Relaxed structures from a DFT study of one Xe atom in porous organosilicate glass (SiCOH) with two methyl groups to three Si (modelled as Si27C18O45H54)

They can include metastable forms, forms that only their symmetry keeps from distorting, and reference structures, such as a clean host or a free molecule. Many lattices were held, and may come from another functional. Learned potentials proposed many of the starting structures, and made any amorphous part.

A cell of the film (18 C, 54 H, 45 O and 27 Si atoms), relaxed in r2SCAN+rVV10:
144
Lattice="13.1147 -0.3886 -0.0922 -0.3884 13.3201 0.3641 -0.1153 0.3827 12.5071" pbc="T T T"
C 11.527 3.223 0.017
O 3.108 1.016 0.173
O 9.449 13.019 0.334
H 11.429 9.782 0.422
C 10.495 10.351 0.361
Si 10.823 12.163 0.442
O 0.799 5.057 0.668
Si 2.031 11.046 0.685
Si 7.968 13.056 1.003
O 8.029 1.261 1.101
H 11.449 2.877 1.054
Si 2.238 5.641 1.147
H 9.852 10.036 1.19
O 1.661 9.605 1.29
H 6.306 3.753 1.529
H 7.98 4.33 1.454
Si 3.129 0.349 1.636
H 3.394 3.559 1.717
O 11.583 12.539 1.839
O 1.93 7.04 1.896
O 2.473 12.071 1.861
C 7.253 3.799 2.076
O 4.581 0.585 2.288
C 3.111 4.468 2.26
H 4.473 8.726 2.289
O 7.992 12.091 2.318
Si 7.853 2.11 2.475
Si 2.051 8.54 2.456
H 6.742 9.313 2.476
O 2.013 1.052 2.566
H 4.024 4.913 2.67
H 7.091 4.387 2.985
H 2.463 4.168 3.089
C 3.745 8.869 3.094
O 12.652 10.561 3.198
O 9.272 2.151 3.265
Si 11.846 11.965 3.321
C 7.191 9.613 3.426
Si 5.584 0.278 3.519
O 6.798 1.337 3.458
H 8.215 9.224 3.454
H 3.852 9.895 3.464
O 0.92 8.704 3.616
Si 7.243 11.44 3.609
O 5.744 12.08 3.723
H 4.008 8.183 3.906
Si 1.238 1.09 3.981
H 11.296 6.34 3.977
O 10.47 11.694 4.109
H 6.626 9.141 4.235
O 0.704 2.582 4.306
O -0.417 13.414 4.283
Si 0.232 9.959 4.363
Si 9.862 2.041 4.778
O 11.298 2.793 4.771
H 9.867 7.035 4.769
O 4.841 0.46 4.934
C 10.822 6.53 4.945
H 2.752 6.158 5.004
O 8.034 11.847 4.972
O 10.11 0.489 5.183
O 2.218 0.64 5.176
O 1.365 10.808 5.153
O 12.241 8.988 5.293
Si 12.801 2.749 5.375
H 10.623 5.559 5.407
Si 9.572 12.205 5.372
H 8.549 3.883 5.745
O 0.094 4.673 5.781
Si 3.589 0.247 5.943
H 7.747 2.321 5.986
C 8.717 2.828 5.989
H 3.049 4.721 5.985
C 2.687 5.755 6.021
Si 11.915 7.559 6.004
H 2.433 8.414 6.296
O 0.23 7.216 6.401
Si 0.942 5.768 6.613
H 3.957 9.256 6.619
Si 2.038 10.785 6.634
H 12.696 0.667 6.708
H 3.358 6.327 6.666
O 3.113 11.998 6.723
C 12.908 1.722 6.905
C 2.905 9.182 6.913
H 9.947 10.287 6.857
C 10.085 11.37 6.925
H 9.124 2.779 7.004
H 11.149 11.55 7.117
H 3.805 2.339 7.223
H 0.792 2.173 7.443
O 11.19 7.895 7.42
C 3.814 1.269 7.451
H 12.194 2.075 7.657
O 0.822 11.039 7.692
H 9.52 11.744 7.784
H 4.769 1.038 7.935
H 2.852 8.845 7.953
H 3.013 1.067 8.171
O 0.892 5.412 8.204
H 4.755 10.164 8.897
Si 11.538 7.965 9.008
H 4.695 7.244 9.07
Si 0.484 10.784 9.25
O 12.51 9.227 9.311
O 12.307 6.597 9.425
H 4.395 5.564 9.537
H 4.603 11.809 9.52
H 2.579 3.547 9.62
Si 0.512 6.071 9.636
H 9.444 9.03 9.687
H 9.321 7.265 9.759
C 4.679 10.757 9.812
C 4.556 6.573 9.926
O -0.118 12.144 9.892
C 9.978 8.116 9.962
O 1.849 10.376 9.999
H 3.977 2.544 10.063
O 1.743 6.993 10.145
H 5.608 10.63 10.376
C 3.139 3.124 10.46
H 5.488 6.572 10.501
O 0.212 4.856 10.646
O 1.339 0.922 10.665
Si 3.235 10.256 10.83
H 6.974 0.168 11.042
Si 3.144 7.151 10.959
H 10.177 8.145 11.037
H 3.549 3.949 11.053
O 3.366 8.718 11.336
Si -0.007 12.965 11.28
Si 2.066 2.097 11.534
O 11.644 13.029 11.701
H 10.985 2.829 11.881
H 9.879 10.471 11.931
H 6.812 11.835 11.994
O 3.135 11.239 12.133
Si 0.046 4.324 12.181
O 0.928 2.962 12.294
O 3.059 6.301 12.341
C 6.592 12.861 12.303
H 10.804 4.511 12.422
O 0.616 12.007 12.431
H 5.584 12.873 12.733

A cell of the film (18 C, 54 H, 45 O and 27 Si atoms), relaxed in r2SCAN+rVV10:
144
Lattice="13.1147 -0.3886 -0.0922 -0.3884 13.3201 0.3641 -0.1153 0.3827 12.5071" pbc="T T T"
O 3.119 1.016 0.169
O 9.444 13.012 0.33
H 11.427 9.777 0.423
C 10.495 10.349 0.356
Si 10.821 12.162 0.439
O 0.8 5.062 0.653
Si 2.038 11.046 0.674
H 11.459 2.866 1.039
Si 7.962 13.045 0.997
O 8.025 1.247 1.107
Si 2.238 5.646 1.133
H 9.845 10.036 1.181
O 1.673 9.604 1.275
H 7.953 4.317 1.48
Si 3.131 0.347 1.632
H 6.285 3.723 1.552
H 3.397 3.564 1.703
O 11.574 12.542 1.837
O 1.926 7.041 1.886
O 2.474 12.07 1.853
C 7.232 3.774 2.098
C 3.113 4.473 2.244
O 4.581 0.576 2.293
H 4.483 8.702 2.276
O 7.98 12.071 2.305
Si 2.059 8.542 2.444
Si 7.848 2.087 2.485
H 6.761 9.295 2.47
O 2.011 1.053 2.555
H 4.025 4.92 2.655
H 7.066 4.349 3.014
H 2.465 4.173 3.074
C 3.756 8.858 3.08
O 12.656 10.569 3.188
O 9.269 2.135 3.271
Si 11.845 11.969 3.318
C 7.202 9.596 3.425
H 3.873 9.885 3.443
Si 5.581 0.252 3.522
O 6.803 1.302 3.47
H 8.229 9.216 3.457
O 0.931 8.715 3.605
Si 7.24 11.424 3.602
O 5.735 12.052 3.718
H 4.011 8.175 3.897
Si 1.236 1.097 3.969
H 11.268 6.323 4.004
O 10.473 11.692 4.112
H 6.636 9.117 4.229
O 0.703 2.591 4.29
O -0.42 13.422 4.277
Si 0.236 9.965 4.352
Si 9.861 2.032 4.783
O 11.296 2.787 4.771
H 9.853 7.045 4.8
O 4.838 0.429 4.937
H 2.751 6.165 4.99
C 10.807 6.535 4.974
O 8.031 11.846 4.96
O 1.363 10.817 5.147
O 10.11 0.481 5.194
O 2.217 0.654 5.165
O 12.242 8.99 5.275
Si 12.803 2.755 5.364
Si 9.568 12.198 5.371
H 10.604 5.574 5.455
H 8.551 3.875 5.755
O 0.09 4.682 5.765
Si 3.579 0.252 5.944
H 7.748 2.313 5.992
C 8.719 2.82 5.995
H 3.045 4.724 5.966
C 2.686 5.759 6.005
Si 11.918 7.571 6.005
H 2.426 8.419 6.304
O 0.232 7.223 6.393
Si 0.942 5.774 6.599
H 3.949 9.274 6.597
Si 2.019 10.788 6.636
H 12.71 0.675 6.699
H 3.358 6.328 6.652
H 9.943 10.27 6.843
O 3.078 12.013 6.751
C 12.923 1.731 6.895
C 2.902 9.193 6.909
C 10.06 11.355 6.926
H 9.127 2.766 7.01
H 3.827 2.36 7.196
H 11.114 11.553 7.151
C 3.816 1.293 7.437
H 0.809 2.183 7.428
O 11.212 7.929 7.426
H 12.212 2.083 7.65
O 0.786 11.018 7.681
H 9.462 11.709 7.771
H 4.766 1.051 7.926
H 2.87 8.862 7.951
H 3.011 1.113 8.158
O 0.893 5.414 8.19
H 4.753 10.188 8.876
Si 11.548 7.97 9.017
H 4.692 7.254 9.056
Si 0.483 10.786 9.25
O 12.304 6.59 9.416
O 12.527 9.218 9.353
H 4.395 5.574 9.523
H 2.59 3.544 9.614
Si 0.514 6.068 9.624
H 4.662 11.818 9.552
H 9.319 7.276 9.744
H 9.457 9.041 9.693
C 4.704 10.755 9.81
C 4.555 6.584 9.912
O -0.12 12.149 9.885
C 9.982 8.118 9.961
O 1.871 10.408 9.974
H 3.989 2.543 10.059
O 1.74 6.996 10.131
H 5.631 10.578 10.363
C 3.15 3.122 10.455
H 5.486 6.584 10.487
O 0.22 4.851 10.633
O 1.342 0.923 10.664
Si 3.247 10.268 10.817
Si 3.142 7.16 10.945
H 6.971 0.19 11.038
H 3.558 3.948 11.048
H 10.173 8.135 11.038
O 3.358 8.727 11.319
Si -0.006 12.966 11.276
Si 2.075 2.096 11.53
O 11.647 13.03 11.701
H 10.999 2.818 11.867
H 9.884 10.472 11.922
H 6.82 11.847 11.955
O 3.144 11.247 12.123
Si 0.053 4.323 12.169
O 0.942 2.966 12.29
O 3.06 6.311 12.328
C 6.591 12.865 12.286
H 10.806 4.497 12.409
O 0.62 12.003 12.42
C 11.42 3.597 12.511
H 5.581 12.859 12.711

A cell of the film with one added Xe (18 C, 54 H, 45 O, 27 Si and 1 Xe atoms), relaxed in r2SCAN+rVV10:
145
Lattice="13.2797 -0.2623 0.3669 -0.2554 13.3476 0.0317 0.3638 0.0324 12.6453" pbc="T T T"
Si 6.664 3.287 0.293
O 10.137 1.574 0.411
O 3.377 0.483 0.524
O 8.254 3.406 0.541
O 4.205 6.517 0.623
Si 3.709 8.051 0.718
O 5.014 9.008 0.654
O 6.709 10.989 0.711
Si 11.996 4.672 0.972
Si 12.083 12.339 1.029
O 11.687 8.347 1.143
Si 7.444 12.369 1.079
Si 9.539 2.777 1.297
H 1.362 2.52 1.406
O 10.659 3.908 1.492
O 6.597 0.092 1.556
O 5.965 2.639 1.601
H 12.525 1.317 1.708
H 0.634 5.986 1.71
Xe 8.203 7.394 1.685
H 2.907 3.279 1.795
O 12.004 10.899 1.757
Si 3.051 0.866 2.068
C 2.206 2.494 2.101
O 2.915 8.234 2.1
O 0.552 9.361 2.066
C 12.367 0.361 2.217
Si 12.258 9.386 2.236
O 8.532 12.103 2.242
C 12.997 5.225 2.411
Si 5.975 1.276 2.468
H 11.404 0.418 2.735
O 9.118 2.205 2.743
H 0.005 4.642 2.677
O 1.938 13.036 2.811
O 4.466 0.926 2.891
H 13.16 0.213 2.955
H 12.424 5.933 3.02
Si 1.858 9.088 2.989
H 1.839 2.738 3.103
O 2.554 10.513 3.36
O 11.482 9.131 3.633
O 6.843 1.457 3.819
Si 8.576 11.983 3.87
Si 2.062 11.924 3.997
Si 8.447 1.625 4.101
H 6.918 10.195 4.128
H 6.145 11.78 4.131
H 1.013 7.165 4.26
O 9.864 11.111 4.278
O 9.049 0.147 4.423
C 1.427 8.147 4.51
C 7.017 11.224 4.491
O 0.559 11.714 4.575
H 11.678 -0.009 4.864
H 8.831 8.198 4.905
Si 10.67 9.824 4.858
H 4.249 12.46 4.988
H 2.311 7.994 5.137
H 0.68 8.693 5.097
H 8.319 3.746 5.302
C 3.213 12.448 5.334
C 8.742 2.758 5.508
C 9.549 8.591 5.631
H 6.976 11.209 5.584
H 3.232 0.107 5.657
H 9.814 2.878 5.69
C 12.102 -0.093 5.865
H 12.782 0.752 6.023
H 10.125 7.747 6.024
O 11.712 10.38 5.98
Si 12.724 11.649 6.106
H 3.137 11.76 6.183
H 8.283 2.372 6.423
H 8.993 9.033 6.463
H 11.284 -0.004 6.584
O 0.175 11.84 7.197
H 1.862 1.306 7.388
H 10.253 1.889 7.922
H 11.737 2.849 7.857
H 3.037 3.861 8.025
H 2.955 0.132 8.148
C 2 0.653 8.258
H 6.226 0.795 8.283
C 10.991 2.418 8.532
H 4.48 4.762 8.499
Si 0.338 12.827 8.48
H 7.049 2.333 8.604
H 0.363 4.695 8.622
C 3.46 4.505 8.803
H 2.876 5.43 8.828
H 1.216 8.983 8.901
O 12.477 0.035 8.973
C 6.79 1.358 9.032
H 10.472 3.237 9.041
H 7.725 0.825 9.24
H 2.07 1.28 9.152
H 2.433 7.718 9.153
H 2.903 9.424 9.176
C 2.116 8.718 9.465
Si 11.732 1.249 9.743
O 0.559 11.894 9.793
H 6.281 5.974 9.92
C 13.334 4.679 10.011
H 12.268 4.927 9.994
H 0.592 5.842 9.96
H 11.472 7.647 10.124
H 5.029 7.202 10.189
H 5.356 9.779 10.234
O 4.422 2.338 10.329
Si 3.456 3.637 10.433
H 6.399 11.21 10.353
O 10.519 0.618 10.63
Si 5.833 1.573 10.584
O 12.817 1.964 10.726
C 5.818 6.62 10.674
H 7.068 9.601 10.654
O 1.957 3.149 10.823
Si 0.377 3.545 10.809
C 6.183 10.229 10.79
H 11.589 9.254 10.863
H 6.587 7.315 11.027
C 11.312 8.21 11.049
O 2.771 12.453 11.085
O 5.462 0.114 11.207
Si 1.277 11.84 11.237
H 10.243 8.185 11.284
Si 1.796 8.8 11.278
O 6.746 2.409 11.636
O 4.012 4.6 11.617
O 0.617 7.771 11.711
O 1.327 10.297 11.706
Si 5.185 5.622 12.089
O 3.149 8.413 12.076
Si 3.989 12.817 12.088
Si 10.322 0.254 12.189
Si 12.3 7.517 12.436
O 0.491 12.687 12.357
O 8.574 12.999 12.428
Si 5.776 10.435 12.574
O 13.216 3.676 12.688
O 6.426 4.79 12.721
O 11.881 5.971 12.711
O 11.158 12.513 12.685
O 4.521 11.456 12.775

A cell of the film with one added Xe (18 C, 54 H, 45 O, 27 Si and 1 Xe atoms), relaxed in r2SCAN+rVV10:
145
Lattice="13.2797 -0.2623 0.3669 -0.2554 13.3476 0.0317 0.3638 0.0324 12.6453" pbc="T T T"
O 4.126 11.425 0.174
Si 6.672 3.299 0.305
O 10.141 1.562 0.452
O 3.331 0.482 0.556
O 8.262 3.399 0.557
O 4.19 6.511 0.613
O 5.017 9.001 0.636
Si 3.709 8.048 0.711
O 6.698 10.996 0.66
Si 12.008 4.688 0.961
Si 12.084 12.345 1.021
O 11.671 8.346 1.138
Si 7.433 12.367 1.057
Si 9.551 2.785 1.316
O 6.591 0.092 1.542
H 1.373 2.556 1.451
O 10.678 3.913 1.48
O 5.962 2.641 1.603
H 12.531 1.316 1.714
H 0.623 6.043 1.696
O 12.008 10.898 1.737
H 2.928 3.295 1.837
O 0.565 9.358 2.024
Si 3.042 0.879 2.103
C 2.219 2.518 2.144
O 2.929 8.24 2.1
C 12.366 0.358 2.217
Si 12.269 9.387 2.217
O 8.509 12.083 2.228
C 12.998 5.261 2.4
Si 5.978 1.273 2.463
H 11.403 0.418 2.734
H 0.029 4.683 2.662
O 9.139 2.246 2.777
O 4.473 0.921 2.9
O 1.923 13.064 2.865
H 13.157 0.203 2.955
H 12.413 5.955 3.013
Si 1.858 9.096 2.97
H 1.858 2.763 3.148
O 2.544 10.526 3.341
O 11.52 9.138 3.627
O 6.857 1.447 3.807
Si 8.58 11.977 3.857
Si 2.057 11.92 4.018
Si 8.456 1.621 4.108
H 1.019 7.17 4.238
H 6.92 10.196 4.177
O 9.875 11.104 4.245
H 6.156 11.786 4.163
O 9.07 0.142 4.397
C 1.411 8.16 4.489
C 7.031 11.231 4.517
O 0.559 11.689 4.6
H 8.929 8.106 4.751
Si 10.673 9.817 4.834
H 11.673 -0.021 4.854
H 4.254 12.401 5.008
H 2.286 8.025 5.134
H 0.645 8.697 5.058
H 8.279 3.701 5.375
C 3.219 12.415 5.355
C 8.725 2.717 5.55
C 9.54 8.556 5.541
H 7.012 11.238 5.612
H 3.264 0.08 5.678
H 9.794 2.857 5.735
C 12.108 -0.096 5.851
H 12.807 0.737 5.985
H 10.112 7.754 6.018
O 11.691 10.37 5.979
Si 12.708 11.637 6.112
H 3.128 11.73 6.205
H 8.87 8.985 6.292
H 8.275 2.291 6.452
H 11.301 0.022 6.579
O 0.134 11.833 7.214
H 1.854 1.296 7.359
H 11.747 2.858 7.848
H 10.254 1.914 7.941
H 3.046 3.879 8.03
H 2.944 0.126 8.13
C 1.992 0.652 8.235
H 6.317 0.616 8.386
C 11.004 2.444 8.537
H 4.502 4.758 8.5
Si 0.326 12.835 8.482
H 7.057 2.216 8.585
H 0.397 4.703 8.619
Xe 9.251 11.278 8.576
C 3.483 4.509 8.812
H 2.909 5.439 8.853
H 1.21 8.991 8.898
O 12.473 0.055 8.989
H 10.498 3.274 9.039
H 2.067 1.288 9.122
C 6.838 1.27 9.091
H 2.433 7.732 9.15
H 2.895 9.44 9.171
H 7.792 0.803 9.361
C 2.112 8.731 9.463
Si 11.741 1.279 9.754
O 0.562 11.908 9.795
H 6.242 5.974 9.897
C 13.371 4.691 10.007
H 12.305 4.941 9.992
H 0.63 5.854 9.952
H 11.454 7.674 10.116
H 4.997 7.197 10.206
H 5.207 9.819 10.244
O 4.441 2.315 10.301
H 6.277 11.233 10.318
Si 3.484 3.62 10.43
O 10.522 0.668 10.647
Si 5.847 1.557 10.609
H 6.935 9.614 10.573
O 12.832 1.986 10.733
C 5.801 6.615 10.668
O 1.981 3.144 10.823
Si 0.406 3.559 10.811
C 6.069 10.254 10.76
H 11.589 9.274 10.867
H 6.576 7.311 11.001
C 11.303 8.231 11.046
O 2.777 12.464 11.092
Si 1.282 11.854 11.237
O 5.465 0.124 11.281
H 10.235 8.216 11.285
Si 1.791 8.812 11.276
O 6.743 2.439 11.639
O 4.052 4.559 11.628
O 0.608 7.786 11.704
O 1.328 10.31 11.705
Si 5.197 5.615 12.093
O 3.141 8.419 12.076
Si 3.971 12.824 12.127
Si 10.324 0.267 12.197
Si 12.291 7.525 12.426
O 0.495 12.702 12.356
O 8.577 13.008 12.418
Si 5.742 10.442 12.562
O 13.247 3.7 12.688
O 6.451 4.813 12.743
O 11.878 5.976 12.692
O 11.161 12.517 12.672

A cell of the film with one added Xe (18 C, 54 H, 45 O, 27 Si and 1 Xe atoms), relaxed in r2SCAN+rVV10:
145
Lattice="13.2797 -0.2623 0.3669 -0.2554 13.3476 0.0317 0.3638 0.0324 12.6453" pbc="T T T"
Si 6.669 3.287 0.28
O 10.146 1.568 0.421
O 3.384 0.472 0.529
O 8.26 3.399 0.531
O 4.192 6.509 0.61
O 5.034 8.992 0.641
Si 3.718 8.05 0.711
O 6.721 10.981 0.711
Si 12.004 4.667 0.975
Si 12.094 12.34 1.03
Si 7.441 12.367 1.085
O 11.676 8.341 1.166
Si 9.543 2.777 1.296
H 1.345 2.505 1.399
O 10.664 3.908 1.491
O 6.58 0.078 1.554
O 5.966 2.628 1.58
H 12.524 1.316 1.718
H 0.649 5.971 1.71
H 2.894 3.271 1.754
O 12.032 10.895 1.752
Si 3.047 0.865 2.067
C 2.198 2.49 2.084
O 2.936 8.239 2.099
O 0.559 9.34 2.071
C 12.371 0.357 2.223
Si 12.268 9.385 2.245
O 8.523 12.115 2.258
C 13.011 5.212 2.413
Si 5.97 1.273 2.46
H 11.406 0.407 2.739
O 9.115 2.22 2.745
H 0.019 4.626 2.675
O 1.936 13.035 2.813
O 4.46 0.938 2.893
H 13.162 0.211 2.961
H 12.445 5.921 3.027
Si 1.871 9.08 2.99
H 1.846 2.751 3.087
O 2.553 10.512 3.361
O 11.496 9.153 3.647
O 6.84 1.457 3.808
Si 8.579 12.005 3.886
Si 2.059 11.923 3.999
Si 8.439 1.642 4.101
Xe 4.803 5.112 4.061
H 6.912 10.224 4.167
H 6.152 11.815 4.166
H 1.047 7.149 4.261
O 9.872 11.133 4.284
O 9.055 0.17 4.432
C 1.456 8.133 4.511
C 7.022 11.254 4.522
O 0.555 11.709 4.574
H 11.692 0.004 4.867
H 8.843 8.205 4.872
Si 10.672 9.843 4.865
H 4.243 12.464 4.989
H 2.347 7.982 5.13
H 0.711 8.672 5.106
H 8.274 3.766 5.285
C 3.208 12.449 5.336
C 8.708 2.786 5.506
C 9.54 8.604 5.615
H 6.989 11.246 5.616
H 3.225 0.109 5.657
H 9.775 2.921 5.701
C 12.115 -0.081 5.868
H 12.801 0.76 6.024
H 10.112 7.765 6.022
O 11.704 10.394 5.997
Si 12.728 11.656 6.111
H 3.133 11.763 6.186
H 8.239 2.402 6.416
H 8.96 9.043 6.432
H 11.298 0.014 6.587
O 0.187 11.847 7.197
H 1.858 1.318 7.387
H 10.244 1.883 7.926
H 11.728 2.842 7.859
H 3.038 3.851 8.029
H 2.956 0.149 8.147
C 1.999 0.667 8.257
H 6.218 0.771 8.281
C 10.984 2.411 8.535
H 4.484 4.745 8.5
Si 0.344 12.834 8.481
H 7.044 2.31 8.59
H 0.371 4.697 8.625
C 3.465 4.493 8.807
H 2.884 5.419 8.833
H 1.201 8.984 8.911
O 12.476 0.031 8.976
C 6.787 1.338 9.024
H 10.466 3.23 9.045
H 7.722 0.805 9.231
H 2.068 1.295 9.151
H 2.415 7.715 9.163
H 2.891 9.419 9.177
C 2.103 8.718 9.473
Si 11.73 1.244 9.746
O 0.571 11.901 9.792
H 6.246 5.959 9.896
C 13.342 4.677 10.013
H 12.276 4.927 9.997
H 0.6 5.839 9.966
H 11.468 7.658 10.145
H 4.984 7.172 10.178
H 5.359 9.78 10.232
O 4.418 2.315 10.322
H 6.402 11.212 10.349
Si 3.459 3.618 10.434
O 10.521 0.612 10.638
Si 5.836 1.564 10.579
H 7.074 9.602 10.638
O 12.815 1.963 10.725
C 5.788 6.603 10.654
O 1.958 3.136 10.824
Si 0.379 3.54 10.809
C 6.19 10.23 10.784
H 11.587 9.262 10.889
H 6.552 7.31 10.989
C 11.312 8.217 11.072
O 2.784 12.449 11.087
O 5.478 0.11 11.22
Si 1.286 11.848 11.238
H 10.244 8.191 11.312
Si 1.794 8.809 11.287
O 6.747 2.424 11.614
O 4.02 4.569 11.626
O 0.619 7.781 11.734
O 1.326 10.306 11.713
Si 5.182 5.609 12.084
O 3.154 8.428 12.076
Si 4.001 12.809 12.093
Si 10.327 0.25 12.198
O 0.498 12.702 12.353
O 8.577 13.001 12.439
Si 12.301 7.52 12.455
Si 5.79 10.426 12.57
O 13.221 3.672 12.688
O 6.434 4.797 12.724
O 11.89 5.97 12.72
O 11.162 12.506 12.694
O 4.532 11.444 12.777

A cell of the film with one added Xe (18 C, 54 H, 45 O, 27 Si and 1 Xe atoms), relaxed in r2SCAN+rVV10:
145
Lattice="13.2797 -0.2623 0.3669 -0.2554 13.3476 0.0317 0.3638 0.0324 12.6453" pbc="T T T"
Si 6.658 3.284 0.279
O 10.122 1.559 0.434
O 3.389 0.475 0.515
O 8.247 3.401 0.541
O 4.206 6.513 0.607
Si 3.712 8.047 0.714
O 5.021 8.999 0.652
O 6.7 10.992 0.742
Si 11.992 4.666 0.982
Si 12.086 12.337 1.032
Si 7.443 12.372 1.091
O 11.66 8.337 1.172
Si 9.529 2.775 1.306
H 1.358 2.507 1.384
O 10.653 3.902 1.492
O 6.607 0.11 1.558
O 5.948 2.651 1.589
H 12.52 1.313 1.715
H 0.631 5.968 1.729
H 2.9 3.271 1.778
O 12.015 10.892 1.753
Si 3.05 0.859 2.055
C 2.199 2.484 2.082
O 2.917 8.223 2.098
O 0.546 9.34 2.071
C 12.365 0.356 2.223
Si 12.254 9.383 2.249
O 8.534 12.112 2.254
C 12.99 5.211 2.426
Si 5.969 1.291 2.463
H 11.402 0.409 2.741
H -0.007 4.624 2.689
O 9.109 2.223 2.759
O 1.94 13.027 2.799
O 4.462 0.928 2.884
H 13.159 0.21 2.959
H 12.42 5.919 3.037
Si 1.859 9.075 2.988
H 1.829 2.729 3.083
Xe 7.083 6.094 3.147
O 2.548 10.505 3.352
O 11.485 9.15 3.653
O 6.829 1.481 3.819
Si 8.576 11.997 3.883
Si 2.064 11.92 3.989
Si 8.431 1.642 4.113
H 6.926 10.198 4.136
H 6.149 11.78 4.142
H 1.014 7.157 4.266
O 9.875 11.14 4.292
O 9.029 0.162 4.435
C 1.436 8.136 4.512
C 7.022 11.226 4.501
O 0.562 11.717 4.574
H 11.698 0.011 4.864
H 8.83 8.235 4.901
Si 10.674 9.848 4.874
H 4.253 12.458 4.976
H 2.326 7.976 5.129
H 0.7 8.686 5.108
H 8.308 3.754 5.333
C 3.218 12.443 5.323
C 8.728 2.763 5.53
H 3.235 0.101 5.65
C 9.543 8.619 5.637
H 6.98 11.208 5.595
H 9.8 2.877 5.712
C 12.12 -0.075 5.866
H 12.804 0.768 6.024
H 10.107 7.767 6.03
O 11.714 10.4 5.998
Si 12.735 11.664 6.11
H 3.143 11.753 6.171
H 8.267 2.369 6.441
H 8.979 9.059 6.465
H 11.301 0.019 6.583
O 0.188 11.855 7.198
H 1.854 1.316 7.394
H 10.245 1.886 7.928
H 11.731 2.84 7.861
H 3.027 3.832 8.015
H 2.952 0.148 8.155
C 1.996 0.667 8.265
H 6.219 0.794 8.273
C 10.985 2.414 8.538
H 4.474 4.729 8.48
Si 0.339 12.835 8.487
H 7.027 2.34 8.594
H 0.352 4.701 8.629
C 3.454 4.48 8.788
H 2.874 5.408 8.805
H 1.185 8.973 8.918
O 12.472 0.034 8.982
C 6.783 1.361 9.02
H 10.468 3.236 9.043
H 7.724 0.839 9.221
H 2.065 1.297 9.157
H 2.403 7.709 9.166
H 2.875 9.415 9.177
C 2.09 8.711 9.476
Si 11.725 1.248 9.752
O 0.556 11.898 9.797
H 6.241 5.967 9.883
C 13.328 4.684 10.019
H 12.262 4.936 10.007
H 0.59 5.844 9.968
H 11.47 7.66 10.147
H 4.977 7.181 10.155
H 5.401 9.78 10.236
O 4.416 2.327 10.335
Si 3.448 3.625 10.425
H 6.439 11.215 10.369
O 10.513 0.619 10.642
Si 5.83 1.564 10.577
C 5.78 6.615 10.637
O 12.806 1.968 10.734
H 7.11 9.608 10.675
O 1.948 3.145 10.82
Si 0.37 3.546 10.814
C 6.221 10.233 10.802
H 11.588 9.263 10.893
H 6.544 7.323 10.971
C 11.311 8.219 11.074
O 2.769 12.451 11.077
O 5.465 0.101 11.191
Si 1.275 11.843 11.239
H 10.243 8.194 11.311
Si 1.786 8.803 11.291
O 6.747 2.394 11.63
O 3.998 4.597 11.605
O 0.61 7.779 11.744
O 1.322 10.302 11.716
Si 5.175 5.619 12.065
O 3.149 8.419 12.076
Si 3.992 12.808 12.076
Si 10.318 0.247 12.199
O 0.494 12.694 12.361
O 8.573 12.981 12.431
Si 12.291 7.518 12.461
Si 5.786 10.43 12.581
O 13.216 3.677 12.695
O 6.425 4.787 12.679
O 11.877 5.969 12.727
O 11.16 12.507 12.689
O 4.52 11.443 12.759
